Relaxed structures from a DFT study of these cases:
- (cyclopentadienyl)tris(dimethylamido)hafnium adsorbed on a full inhibitor layer of acetylacetone (enol) (bound by Hacac → C5H7O2* + ½ H2; 2.7 per nm²), less one molecule per cell, on bare W(110)
- the reaction HfCp(NMe2)3 → Hf(C5H5)(NMe2)2* + NMe2* (HfCp(NMe2)3 = (cyclopentadienyl)tris(dimethylamido)hafnium) at a full inhibitor layer of acetylacetone (enol) (bound by Hacac → C5H7O2* + ½ H2; 2.7 per nm²) on bare W(110)
- the reaction [C5H7O2]* + HfCp(NMe2)3 → NMe2* + [C5H7O2]Hf(C5H5)(NMe2)2* (HfCp(NMe2)3 = (cyclopentadienyl)tris(dimethylamido)hafnium) at a full inhibitor layer of acetylacetone (enol) (bound by Hacac → C5H7O2* + ½ H2; 2.7 per nm²) on bare W(110)
- the reaction HfCp(NMe2)3 → C11H22HfN3* + H* (by C-H scission; HfCp(NMe2)3 = (cyclopentadienyl)tris(dimethylamido)hafnium) at a full inhibitor layer of acetylacetone (enol) (bound by Hacac → C5H7O2* + ½ H2; 2.7 per nm²), less one molecule per cell, on bare W(110)
- (cyclopentadienyl)tris(dimethylamido)hafnium adsorbed on a full inhibitor layer of acetylacetone (enol) (bound by Hacac → C5H7O2* + ½ H2; 2.7 per nm²) on bare W(110)
- the reaction HfCp(NMe2)3 → C11H22HfN3* + H* (by C-H scission; HfCp(NMe2)3 = (cyclopentadienyl)tris(dimethylamido)hafnium) at a full inhibitor layer of acetylacetone (enol) (bound by Hacac → C5H7O2* + ½ H2; 2.7 per nm²) on bare W(110)

They can include metastable forms and reference structures, such as a clean host or a free molecule. Learned potentials proposed many of the starting structures, and made any amorphous part.

A slab (C31H51HfN3O8W84), relaxed in r2SCAN+rVV10 with the first 42 atoms held:
178
Lattice="12.9382 0 0 -5.9863 11.47 0 0 0 30" pbc="T T F"
W 3.862 0.273 6
W 11.586 0.819 6
W 6.373 1.365 6
W 1.159 1.912 6
W 8.883 2.458 6
W 3.669 3.004 6
W -1.545 3.55 6
W 6.179 4.096 6
W 0.965 4.643 6
W 8.69 5.189 6
W 3.476 5.735 6
W -1.738 6.281 6
W 5.986 6.827 6
W 0.772 7.374 6
W 8.497 7.92 6
W 3.283 8.466 6
W -1.931 9.012 6
W 5.793 9.558 6
W 0.579 10.104 6
W -4.635 10.651 6
W 3.09 11.197 6
W 0 0 8.235
W 7.724 0.546 8.235
W 2.51 1.092 8.235
W 10.235 1.639 8.235
W 5.021 2.185 8.235
W -0.193 2.731 8.235
W 7.531 3.277 8.235
W 2.317 3.823 8.235
W 10.042 4.37 8.235
W 4.828 4.916 8.235
W -0.386 5.462 8.235
W 7.338 6.008 8.235
W 2.124 6.554 8.235
W -3.09 7.101 8.235
W 4.635 7.647 8.235
W -0.579 8.193 8.235
W 7.145 8.739 8.235
W 1.931 9.285 8.235
W -3.283 9.832 8.235
W 4.441 10.378 8.235
W -0.772 10.924 8.235
W 11.598 0.826 10.45
W 8.669 5.189 10.446
W 0.753 7.373 10.432
W 5.781 9.563 10.439
W 3.841 0.277 10.466
W 6.367 1.347 10.516
W 1.153 1.893 10.501
W 8.86 2.457 10.463
W 3.654 3.007 10.47
W -1.541 3.531 10.495
W 6.162 4.063 10.491
W 0.945 4.642 10.465
W 3.475 5.714 10.51
W -1.753 6.257 10.465
W 5.98 6.819 10.467
W 8.517 7.923 10.491
W 3.268 8.443 10.459
W -1.92 8.997 10.45
W 0.598 10.115 10.483
W -4.637 10.631 10.517
W 3.101 11.186 10.45
W 4.437 10.3 12.532
W 2.518 1.032 12.624
W 10.205 1.601 12.643
W 7.559 3.256 12.634
W -0.386 5.467 12.625
W 7.356 5.964 12.589
W 2.063 6.568 12.646
W -0.572 8.146 12.563
W -0.811 10.888 12.65
W 7.86 0.512 12.706
W -0.134 2.773 12.728
W 2.266 3.784 12.717
W 9.981 4.36 12.678
W 4.913 4.951 12.715
W -3.095 7.091 12.68
W 4.672 7.619 12.676
W 7.05 8.692 12.654
W 1.891 9.279 12.676
W -3.162 9.789 12.729
W 4.978 2.106 12.809
W 6.908 11.386 12.822
O 11.998 1.481 14.141
O 4.118 3.723 14.154
O 7.507 1.904 14.252
O -0.633 4.191 14.284
O 4.537 6.381 14.338
O -3.546 8.425 14.314
O 1.493 10.647 14.324
O -3.608 11.173 14.278
C 2.358 5.311 14.622
C 3.156 6.55 14.629
C 8.009 8.428 14.644
C 10.699 1.616 14.719
C 6.154 1.899 14.697
C -2.004 4.26 14.693
C 0.109 10.707 14.659
C 5.513 0.573 14.759
C 10.235 2.984 14.76
C 2.838 3.926 14.769
C 7.405 9.744 14.781
C -4.952 11.087 14.752
H 1.42 5.417 15.165
H 4.593 0.568 15.339
H 9.27 3.053 15.255
H 7.894 6.368 15.26
H -0.036 8.676 15.343
H 6.485 9.707 15.355
H 4.607 11.064 15.386
H -1.831 6.219 15.553
C 7.632 7.365 15.639
H 3.442 8.451 15.563
C 10.309 0.596 15.735
H 6.239 3.82 15.673
C -0.3 9.685 15.685
H 9.222 0.605 15.831
H 0.865 1.498 15.784
C -2.168 5.219 15.84
H 6.556 7.378 15.822
C 2.982 7.485 15.794
H -1.38 9.713 15.837
C 6.069 2.769 15.925
C 0.846 0.433 15.999
H 2.938 2.199 16.033
H 1.926 7.653 16.006
C 2.667 3.253 16.086
H 9.722 5.282 16.133
H 5.107 2.68 16.419
H 1.623 3.328 16.392
H -0.105 0.201 16.477
H 6.847 2.454 16.631
H 8.164 7.513 16.589
H 0.206 9.869 16.641
H 1.647 0.195 16.71
H 10.748 0.773 16.724
H -1.588 4.885 16.71
H 3.462 7.072 16.692
H 3.277 3.745 16.854
H 2.957 9.945 17.18
H -1.124 2.618 17.503
H 6.775 9.479 17.548
H 9.361 3.123 17.566
H 5.034 9.179 17.632
H 7.728 0.775 17.744
C 5.934 9.31 18.235
C 2.616 10.247 18.158
C 1.964 11.463 18.454
C -1.183 2.409 18.584
C 9.444 2.964 18.653
H -0.425 1.656 18.813
H 6.14 8.357 18.75
N 10.431 1.956 18.973
H 8.459 2.69 19.032
H -0.91 3.337 19.108
H 9.713 3.935 19.095
H -5.075 10.889 19.127
N 5.801 10.408 19.168
C 2.722 9.503 19.358
H 3.185 8.532 19.463
Hf 10.17 0.074 19.73
C 7.658 0.01 19.837
C 7.075 10.613 19.843
H 7.173 0.809 20.379
H 7.409 9.695 20.351
C 2.139 10.264 20.397
H -5.938 11.403 20.592
H 2.07 9.979 21.436
N 10.638 0.437 21.68
H 10.6 2.527 21.69
H 4.793 9.837 22.032
C 10.708 1.695 22.387
C 4.823 10.785 22.579
H 11.672 1.807 22.908
H 5.793 10.83 23.097
H 9.922 1.783 23.153
H 4.042 10.749 23.356

A slab (C31H51HfN3O8W84), relaxed in r2SCAN+rVV10 with the first 42 atoms held:
178
Lattice="12.9382 0 0 -5.9863 11.47 0 0 0 30" pbc="T T F"
W 3.862 0.273 6
W 11.586 0.819 6
W 6.373 1.365 6
W 1.159 1.912 6
W 8.883 2.458 6
W 3.669 3.004 6
W -1.545 3.55 6
W 6.179 4.096 6
W 0.965 4.643 6
W 8.69 5.189 6
W 3.476 5.735 6
W -1.738 6.281 6
W 5.986 6.827 6
W 0.772 7.374 6
W 8.497 7.92 6
W 3.283 8.466 6
W -1.931 9.012 6
W 5.793 9.558 6
W 0.579 10.104 6
W -4.635 10.651 6
W 3.09 11.197 6
W 0 0 8.235
W 7.724 0.546 8.235
W 2.51 1.092 8.235
W 10.235 1.639 8.235
W 5.021 2.185 8.235
W -0.193 2.731 8.235
W 7.531 3.277 8.235
W 2.317 3.823 8.235
W 10.042 4.37 8.235
W 4.828 4.916 8.235
W -0.386 5.462 8.235
W 7.338 6.008 8.235
W 2.124 6.554 8.235
W -3.09 7.101 8.235
W 4.635 7.647 8.235
W -0.579 8.193 8.235
W 7.145 8.739 8.235
W 1.931 9.285 8.235
W -3.283 9.832 8.235
W 4.441 10.378 8.235
W -0.772 10.924 8.235
W 11.6 0.827 10.448
W 8.669 5.19 10.446
W 0.752 7.373 10.433
W 5.78 9.562 10.437
W 3.841 0.279 10.466
W 6.368 1.348 10.515
W 1.153 1.894 10.501
W 8.861 2.458 10.465
W 3.655 3.007 10.47
W -1.541 3.533 10.495
W 6.163 4.064 10.491
W 0.945 4.643 10.465
W 3.475 5.715 10.509
W -1.753 6.259 10.464
W 5.98 6.82 10.465
W 8.517 7.924 10.492
W 3.267 8.443 10.458
W -1.92 8.998 10.45
W 0.598 10.116 10.483
W -4.636 10.632 10.518
W 3.101 11.187 10.451
W 4.436 10.297 12.529
W 2.52 1.03 12.625
W 10.212 1.599 12.643
W 7.56 3.256 12.638
W -0.387 5.465 12.629
W 7.356 5.964 12.589
W 2.068 6.57 12.644
W -0.572 8.146 12.563
W -0.809 10.891 12.649
W 7.864 0.512 12.704
W -0.135 2.778 12.725
W 2.269 3.782 12.717
W 9.986 4.363 12.673
W 4.915 4.953 12.712
W -3.095 7.093 12.681
W 4.67 7.618 12.677
W 7.05 8.698 12.653
W 1.892 9.279 12.677
W -3.158 9.791 12.729
W 4.984 2.11 12.806
W 6.91 11.387 12.821
O 11.992 1.483 14.136
O 4.125 3.725 14.154
O 7.527 1.907 14.257
O -0.614 4.194 14.296
O 4.548 6.381 14.342
O -3.547 8.43 14.312
O 1.496 10.649 14.324
O -3.583 11.179 14.285
C 2.365 5.315 14.619
C 3.167 6.553 14.628
C 8.006 8.441 14.639
C 5.519 0.586 14.746
C 10.695 1.626 14.72
C 6.17 1.909 14.69
C -1.986 4.269 14.69
C 0.112 10.714 14.656
C -4.935 11.107 14.74
C 10.24 3 14.753
C 2.844 3.931 14.768
C 7.407 9.766 14.762
H 9.277 3.077 15.25
H 1.429 5.424 15.163
H 4.602 0.585 15.332
H 7.892 6.391 15.282
H 6.49 9.734 15.341
H -0.033 8.692 15.362
H 4.601 11.081 15.404
H -1.81 6.23 15.545
C 7.627 7.392 15.648
H 3.446 8.456 15.563
C 10.307 0.616 15.745
H 6.262 3.826 15.669
C -0.299 9.704 15.692
H 9.221 0.63 15.846
H 0.878 1.516 15.774
C -2.158 5.233 15.832
H 6.551 7.406 15.828
C 2.989 7.488 15.792
H -1.379 9.732 15.842
C 6.081 2.776 15.918
C 0.855 0.451 15.987
H 2.947 2.209 16.04
H 1.932 7.652 16.003
C 2.676 3.264 16.089
H 9.729 5.306 16.113
H 5.115 2.695 16.405
H 1.633 3.34 16.397
H -0.098 0.219 16.46
H 6.852 2.454 16.629
H 8.156 7.556 16.597
H 0.204 9.9 16.648
H 1.652 0.211 16.703
H 10.751 0.8 16.731
H -1.59 4.897 16.709
H 3.468 7.075 16.69
H 3.288 3.759 16.854
H 2.95 9.944 17.224
H -1.089 2.631 17.516
H 9.395 3.132 17.546
H 6.757 9.495 17.506
H 5.022 9.181 17.648
H 7.738 0.785 17.778
C 5.939 9.323 18.22
C 2.625 10.26 18.203
C 7.969 0.012 18.495
C -1.161 2.43 18.598
C 9.466 2.981 18.636
H 6.171 8.374 18.732
H -0.403 1.681 18.841
N 10.449 1.977 18.975
H 8.476 2.71 19.004
H -0.895 3.363 19.119
H 9.728 3.957 19.073
H -5.049 10.903 19.062
N 5.828 10.423 19.154
C 2.749 9.531 19.411
H 3.209 8.56 19.521
Hf 10.21 0.096 19.741
C 7.118 10.627 19.797
C 7.7 0.049 19.882
H 7.464 9.709 20.296
H 7.228 0.857 20.422
C 2.185 10.308 20.45
H -5.875 11.417 20.548
H 2.132 10.036 21.493
N 10.73 0.464 21.676
H 10.69 2.555 21.685
H 4.889 9.865 22.028
C 10.831 1.724 22.378
C 4.947 10.814 22.57
H 11.818 1.837 22.854
H 5.938 10.854 23.046
H 10.08 1.812 23.178
H 4.199 10.785 23.379

A slab (C31H51HfN3O8W84), relaxed in r2SCAN+rVV10 with the first 42 atoms held:
178
Lattice="12.9382 0 0 -5.9863 11.47 0 0 0 30" pbc="T T F"
W 3.862 0.273 6
W 11.586 0.819 6
W 6.373 1.365 6
W 1.159 1.912 6
W 8.883 2.458 6
W 3.669 3.004 6
W -1.545 3.55 6
W 6.179 4.096 6
W 0.965 4.643 6
W 8.69 5.189 6
W 3.476 5.735 6
W -1.738 6.281 6
W 5.986 6.827 6
W 0.772 7.374 6
W 8.497 7.92 6
W 3.283 8.466 6
W -1.931 9.012 6
W 5.793 9.558 6
W 0.579 10.104 6
W -4.635 10.651 6
W 3.09 11.197 6
W 0 0 8.235
W 7.724 0.546 8.235
W 2.51 1.092 8.235
W 10.235 1.639 8.235
W 5.021 2.185 8.235
W -0.193 2.731 8.235
W 7.531 3.277 8.235
W 2.317 3.823 8.235
W 10.042 4.37 8.235
W 4.828 4.916 8.235
W -0.386 5.462 8.235
W 7.338 6.008 8.235
W 2.124 6.554 8.235
W -3.09 7.101 8.235
W 4.635 7.647 8.235
W -0.579 8.193 8.235
W 7.145 8.739 8.235
W 1.931 9.285 8.235
W -3.283 9.832 8.235
W 4.441 10.378 8.235
W -0.772 10.924 8.235
W 8.667 5.189 10.447
W 0.751 7.372 10.43
W -1.923 9.001 10.448
W 5.785 9.558 10.428
W 3.84 0.283 10.462
W 11.594 0.829 10.468
W 6.37 1.354 10.502
W 1.152 1.895 10.504
W 8.865 2.457 10.474
W 3.655 3.008 10.475
W -1.544 3.533 10.499
W 6.164 4.061 10.492
W 0.944 4.644 10.463
W 3.475 5.714 10.51
W -1.754 6.261 10.462
W 5.981 6.819 10.464
W 8.517 7.926 10.49
W 3.269 8.444 10.461
W 0.599 10.112 10.47
W -4.64 10.636 10.52
W 3.103 11.193 10.46
W 4.466 10.263 12.533
W 2.53 1.026 12.632
W 7.559 3.251 12.648
W -0.385 5.466 12.629
W 7.355 5.966 12.583
W 2.072 6.573 12.643
W -0.578 8.148 12.558
W -0.796 10.9 12.622
W 7.806 0.516 12.702
W 10.213 1.621 12.694
W -0.137 2.777 12.727
W 2.264 3.777 12.716
W 9.988 4.382 12.668
W 4.918 4.942 12.713
W -3.103 7.099 12.679
W 4.674 7.608 12.68
W 7.052 8.706 12.659
W 1.873 9.277 12.666
W -3.168 9.787 12.719
W 5.005 2.104 12.81
W 6.936 11.386 12.813
H 9.551 0.135 13.588
O 12.001 1.528 14.19
O 4.133 3.716 14.155
O 7.511 1.896 14.291
O -0.565 4.234 14.319
O -3.53 8.429 14.336
O -3.544 11.176 14.307
O 4.544 6.383 14.354
O 1.493 10.62 14.356
C 2.366 5.305 14.61
C 3.16 6.55 14.623
C 8.019 8.449 14.639
C 0.104 10.688 14.631
C 6.155 1.875 14.723
C -1.941 4.356 14.676
C -4.903 11.117 14.737
C 5.523 0.546 14.809
C 10.744 1.741 14.789
C 10.271 3.1 14.777
C 2.851 3.923 14.764
C 7.427 9.779 14.771
H 1.426 5.405 15.15
H -0.097 8.597 15.07
H 9.315 3.187 15.286
H 7.878 6.398 15.277
H 4.587 0.538 15.365
H 6.513 9.756 15.358
H -1.727 6.316 15.528
H -1.486 9.589 15.54
C -0.399 9.568 15.497
H 6.184 3.825 15.64
C 7.61 7.4 15.639
H 3.397 8.456 15.588
H 4.639 11.236 15.594
H 0.888 1.532 15.762
C -2.106 5.33 15.814
H 6.53 7.417 15.788
C 2.953 7.476 15.793
C 10.346 0.789 15.869
C 6.054 2.778 15.928
C 0.888 0.468 15.981
H 9.26 0.818 15.978
H 2.961 2.211 16.049
H 1.886 7.618 15.977
C 2.686 3.266 16.091
H 9.779 5.432 16.077
H 5.1 2.676 16.436
H 1.642 3.342 16.397
H -0.055 0.22 16.465
H 0.004 9.616 16.515
H 6.854 2.515 16.632
H 8.116 7.554 16.604
H 1.702 0.249 16.682
H -1.553 4.979 16.697
H 3.417 7.057 16.698
H 10.808 1.043 16.831
H 3.299 3.77 16.851
H -2.511 8.611 17.177
H 7.215 0.265 17.313
H 1.898 9.656 17.696
H -2.293 10.292 17.677
H -3.897 9.552 17.76
C -2.826 9.36 17.914
C 6.425 0.165 18.052
H 5.645 0.912 18.1
H 2.363 1.566 18.722
C 1.493 9.635 18.711
N 0.375 10.572 18.841
H -2.902 6.883 18.857
H 1.168 8.618 18.93
H -4.129 11.41 19.209
N -2.553 8.917 19.279
H 8.622 7.778 19.417
H 2.297 9.903 19.406
C 2.367 0.842 19.548
C -3.231 7.671 19.549
H 4.454 2.494 19.658
N 3.718 0.54 19.973
Hf -1.312 10.236 20.159
H 1.778 1.278 20.369
C 4.399 1.73 20.447
H -3.045 7.335 20.568
H 5.429 1.507 20.745
H 3.886 2.182 21.31
H 1.323 8.901 21.439
H -0.854 7.346 21.504
C -0.8 8.374 21.831
C 0.345 9.194 21.785
C -1.873 9.147 22.341
C -0.012 10.478 22.272
H 0.65 11.327 22.36
H -2.888 8.81 22.485
C -1.382 10.445 22.625
H -1.955 11.268 23.022

A slab (C31H51HfN3O8W84), relaxed in r2SCAN+rVV10 with the first 42 atoms held:
178
Lattice="12.9382 0 0 -5.9863 11.47 0 0 0 30" pbc="T T F"
W 3.862 0.273 6
W 11.586 0.819 6
W 6.373 1.365 6
W 1.159 1.912 6
W 8.883 2.458 6
W 3.669 3.004 6
W -1.545 3.55 6
W 6.179 4.096 6
W 0.965 4.643 6
W 8.69 5.189 6
W 3.476 5.735 6
W -1.738 6.281 6
W 5.986 6.827 6
W 0.772 7.374 6
W 8.497 7.92 6
W 3.283 8.466 6
W -1.931 9.012 6
W 5.793 9.558 6
W 0.579 10.104 6
W -4.635 10.651 6
W 3.09 11.197 6
W 0 0 8.235
W 7.724 0.546 8.235
W 2.51 1.092 8.235
W 10.235 1.639 8.235
W 5.021 2.185 8.235
W -0.193 2.731 8.235
W 7.531 3.277 8.235
W 2.317 3.823 8.235
W 10.042 4.37 8.235
W 4.828 4.916 8.235
W -0.386 5.462 8.235
W 7.338 6.008 8.235
W 2.124 6.554 8.235
W -3.09 7.101 8.235
W 4.635 7.647 8.235
W -0.579 8.193 8.235
W 7.145 8.739 8.235
W 1.931 9.285 8.235
W -3.283 9.832 8.235
W 4.441 10.378 8.235
W -0.772 10.924 8.235
W 8.668 5.19 10.446
W 0.751 7.372 10.43
W -1.923 9.001 10.449
W 5.785 9.557 10.428
W 3.84 0.281 10.464
W 11.594 0.828 10.465
W 6.369 1.353 10.503
W 1.152 1.895 10.503
W 8.865 2.459 10.471
W 3.655 3.007 10.475
W -1.543 3.534 10.498
W 6.164 4.062 10.491
W 0.944 4.644 10.463
W 3.475 5.714 10.511
W -1.754 6.261 10.461
W 5.981 6.819 10.465
W 8.518 7.926 10.492
W 3.268 8.444 10.462
W 0.597 10.113 10.473
W -4.64 10.636 10.521
W 3.103 11.192 10.458
W 4.466 10.261 12.53
W 2.527 1.028 12.632
W 7.56 3.253 12.648
W -0.384 5.466 12.629
W 7.357 5.965 12.584
W 2.072 6.574 12.645
W -0.577 8.147 12.557
W -0.799 10.895 12.634
W 7.808 0.519 12.696
W 10.213 1.621 12.686
W -0.134 2.777 12.726
W 2.265 3.778 12.717
W 9.988 4.382 12.666
W 4.919 4.939 12.713
W -3.1 7.099 12.68
W 4.675 7.607 12.679
W 7.054 8.704 12.659
W 1.87 9.275 12.669
W -3.164 9.788 12.728
W 5.007 2.104 12.81
W 6.933 11.386 12.811
H 9.55 0.134 13.578
O 12.003 1.524 14.183
O 4.135 3.716 14.159
O 7.524 1.901 14.288
O -0.569 4.229 14.316
O -3.525 8.427 14.338
O 1.488 10.634 14.343
O -3.554 11.181 14.309
O 4.554 6.378 14.351
C 2.372 5.309 14.615
C 3.171 6.55 14.62
C 8.022 8.446 14.64
C 0.103 10.702 14.639
C 6.166 1.891 14.714
C -1.948 4.347 14.669
C -4.913 11.115 14.736
C 5.519 0.568 14.778
C 10.745 1.733 14.78
C 10.266 3.088 14.768
C 2.853 3.925 14.766
C 7.425 9.774 14.768
H 1.434 5.414 15.157
H -0.077 8.646 15.229
H 4.59 0.565 15.345
H 9.31 3.172 15.278
H 7.894 6.402 15.301
H 6.512 9.745 15.356
H -1.71 6.289 15.557
H 3.449 8.452 15.568
C -0.35 9.644 15.603
H 4.657 11.223 15.571
H 6.211 3.817 15.685
C 7.622 7.406 15.652
H -1.433 9.672 15.717
C 10.333 0.768 15.843
H 0.898 1.527 15.765
C -2.112 5.304 15.818
H 6.542 7.418 15.805
C 2.978 7.487 15.783
H 9.243 0.769 15.906
C 6.067 2.763 15.94
C 0.857 0.463 15.978
H 2.95 2.208 16.044
H 1.916 7.663 15.96
C 2.684 3.264 16.09
H 9.772 5.422 16.072
H -0.113 0.241 16.417
H 5.109 2.656 16.441
H 1.64 3.346 16.397
H 6.859 2.466 16.639
H 8.13 7.577 16.612
H 0.125 9.793 16.579
H 1.628 0.21 16.714
H -1.579 4.921 16.7
H 3.429 7.065 16.693
H 10.754 1.024 16.823
H 3.301 3.759 16.852
H -3 9.398 17.102
H 3.717 0.259 17.62
H 3.019 9.532 17.733
H 8.157 0.515 17.767
H -0.064 8.051 17.762
H 6.308 0.516 18.037
H -0.778 6.477 18.11
C 7.269 0.036 18.168
H 0.987 6.692 18.17
H -2.569 8.105 18.23
C -2.874 9.15 18.165
C 0.023 7.164 18.407
H -3.864 9.246 18.637
N 1.351 10.317 18.743
C -2.297 11.409 18.672
C 2.665 9.684 18.757
N -1.904 10.02 18.806
H 2.666 0.111 19.041
H 4.358 0.601 19.231
H 2.61 8.714 19.252
H 3.396 10.308 19.285
N -0.069 7.523 19.819
Hf -0.274 9.519 19.908
H -0.768 5.635 20.431
H 0.985 5.837 20.517
C 0.027 6.357 20.662
H 5.747 0.873 21.241
C -0.213 11.326 21.604
H -0.058 6.63 21.713
H 1.973 10.9 21.674
C 0.96 10.562 21.834
H -2.369 10.813 21.848
C -1.333 10.522 21.928
C -0.851 9.258 22.343
C 0.566 9.29 22.298
H 1.228 8.473 22.541
H -1.46 8.418 22.641

A slab (C20H28O8W84), relaxed in r2SCAN+rVV10 with the first 42 atoms held:
140
Lattice="12.9382 0 0 -5.9863 11.47 0 0 0 25" pbc="T T F"
W 3.862 0.273 6
W 11.586 0.819 6
W 6.373 1.365 6
W 1.159 1.912 6
W 8.883 2.458 6
W 3.669 3.004 6
W -1.545 3.55 6
W 6.179 4.096 6
W 0.965 4.643 6
W 8.69 5.189 6
W 3.476 5.735 6
W -1.738 6.281 6
W 5.986 6.827 6
W 0.772 7.374 6
W 8.497 7.92 6
W 3.283 8.466 6
W -1.931 9.012 6
W 5.793 9.558 6
W 0.579 10.104 6
W -4.635 10.651 6
W 3.09 11.197 6
W 0 0 8.235
W 7.724 0.546 8.235
W 2.51 1.092 8.235
W 10.235 1.639 8.235
W 5.021 2.185 8.235
W -0.193 2.731 8.235
W 7.531 3.277 8.235
W 2.317 3.823 8.235
W 10.042 4.37 8.235
W 4.828 4.916 8.235
W -0.386 5.462 8.235
W 7.338 6.008 8.235
W 2.124 6.554 8.235
W -3.09 7.101 8.235
W 4.635 7.647 8.235
W -0.579 8.193 8.235
W 7.145 8.739 8.235
W 1.931 9.285 8.235
W -3.283 9.832 8.235
W 4.441 10.378 8.235
W -0.772 10.924 8.235
W 8.669 5.19 10.444
W 0.753 7.373 10.432
W -1.92 8.997 10.449
W 5.78 9.562 10.44
W 3.841 0.278 10.465
W 11.597 0.827 10.452
W 6.368 1.347 10.514
W 1.153 1.894 10.501
W 8.861 2.458 10.464
W 3.655 3.008 10.471
W -1.541 3.531 10.496
W 6.163 4.063 10.491
W 0.945 4.641 10.465
W 3.475 5.715 10.509
W -1.753 6.258 10.465
W 5.98 6.821 10.467
W 8.516 7.924 10.492
W 3.267 8.443 10.458
W 0.598 10.115 10.482
W -4.638 10.631 10.519
W 3.102 11.188 10.451
W 4.437 10.296 12.532
W 2.521 1.033 12.622
W 7.56 3.256 12.633
W -0.385 5.465 12.626
W 7.357 5.965 12.587
W 2.068 6.569 12.642
W -0.57 8.145 12.562
W -0.809 10.887 12.648
W 7.862 0.513 12.703
W 10.208 1.597 12.657
W -0.133 2.774 12.728
W 2.268 3.785 12.718
W 9.983 4.363 12.677
W 4.917 4.951 12.714
W -3.096 7.093 12.681
W 4.67 7.617 12.679
W 7.049 8.696 12.66
W 1.894 9.279 12.673
W -3.159 9.788 12.726
W 4.982 2.105 12.807
W 6.908 11.387 12.822
O 11.989 1.484 14.143
O 7.512 1.905 14.249
O 4.124 3.725 14.153
O -0.617 4.192 14.288
O 4.547 6.384 14.345
O -3.54 8.431 14.316
O 1.495 10.649 14.317
O -3.589 11.177 14.278
C 2.365 5.316 14.613
C 3.166 6.556 14.626
C 8.015 8.439 14.645
C 5.514 0.575 14.745
C 10.691 1.63 14.731
C 6.159 1.899 14.695
C 10.232 3.004 14.745
C -1.99 4.273 14.687
C 0.112 10.707 14.651
C -4.935 11.101 14.743
C 2.847 3.933 14.769
C 7.413 9.76 14.779
H 9.273 3.082 15.248
H 1.428 5.422 15.158
H 4.595 0.569 15.328
H 7.916 6.392 15.297
H -0.019 8.683 15.358
H 6.501 9.725 15.368
H 4.631 11.116 15.512
H -1.785 6.212 15.586
H 3.424 8.458 15.593
H 6.293 3.797 15.703
C 7.638 7.391 15.656
C -0.284 9.694 15.691
C 10.326 0.661 15.805
H 0.891 1.516 15.767
H 6.56 7.394 15.826
C 2.977 7.481 15.798
H 9.242 0.664 15.924
C 6.08 2.749 15.935
C -2.146 5.213 15.85
H -1.362 9.721 15.856
C 0.865 0.453 15.986
H 2.95 2.215 16.043
H 1.917 7.628 16.001
C 2.678 3.269 16.091
H 9.744 5.293 16.136
H 5.104 2.689 16.405
H 1.635 3.347 16.398
H -0.088 0.226 16.457
H 8.158 7.565 16.608
H 0.234 9.891 16.639
H 1.662 0.211 16.7
H 6.828 2.388 16.652
H -1.577 4.848 16.715
H 3.452 7.057 16.693
H 10.789 0.906 16.769
H 3.291 3.766 16.853
